Relaxed structures from a DFT study of a free-standing (0001) film of 4 cation layers cut from layered hexagonal (P63/mmc) AlN; indexed on a 3.3 × 3.3 × 4.1 Å cell, bare

They can include metastable forms, forms that only their symmetry keeps from distorting, and reference structures, such as a clean host or a free molecule. Many lattices were held, and may come from another functional. Learned potentials proposed many of the starting structures, and made any amorphous part.

A film (4 Al and 4 N atoms), relaxed in r2SCAN+rVV10:
8
Lattice="3.2885 0 0 1.6442 2.8479 0 0 0 20.3" pbc="T T F"
N 3.283 1.897 7.017
Al 1.639 0.948 7.109
N 1.639 0.948 9.127
Al 3.284 1.897 9.108
Al 1.639 0.948 11.192
N 3.284 1.897 11.173
Al 3.283 1.897 13.191
N 1.639 0.948 13.283
